Relaxed structures from a DFT study of the gas-phase reaction HfCl4 + Si(OH)(OSiH3)3 → Hf(OSi(OSiH3)3)Cl3 + HCl; second reactant: a molecular model of a lone silanol, surface modeled: silica

They can include metastable forms and fragments. Learned potentials proposed many of the starting structures.

The reactants' complex (4 Cl, 10 H, 1 Hf, 4 O and 4 Si atoms, singlet), relaxed in ωB97X-D3(BJ):
23
pbc="F F F"
Hf -0.968 1.399 1.886
Cl -2.816 2.06 3.146
Cl -1.39 2.767 -0.039
Cl -0.602 -0.703 3.045
Cl 0.906 2.54 2.713
O -1.977 -0.176 0.472
H -2.323 -0.895 1.022
Si -0.626 -0.585 -0.428
O -0.801 -0.197 -1.957
Si -0.705 1.057 -3.041
H -0.424 0.44 -4.359
H -1.987 1.789 -3.076
H 0.418 1.94 -2.648
O 0.463 0.389 0.343
Si 2.059 0.825 0.009
H 2.096 2.262 -0.313
H 2.431 0.001 -1.168
H 2.882 0.471 1.18
O -0.286 -2.132 -0.238
Si 0.7 -3.104 0.683
H 1.231 -4.149 -0.222
H -0.094 -3.715 1.768
H 1.811 -2.283 1.22
